Relaxed crystal structures

K3GaTe3 (P21/c), relaxed in r2SCAN:
{"group": "P2_1/c", "cell": {"a": 8.626, "b": 14.892, "c": 10.528, "beta": 125.73}, "sites": [["K", "4e", 0.2088, 0.2132, 0.469], ["K", "4e", 0.2905, 0.5978, 0.0796], ["K", "4e", 0.318, 0.6068, 0.4995], ["Ga", "4e", 0.0298, 0.5785, 0.6473], ["Te", "4e", 0.1858, 0.0813, 0.7545], ["Te", "4e", 0.1922, 0.08, 0.1718], ["Te", "4e", 0.2811, 0.7081, 0.7748]]}
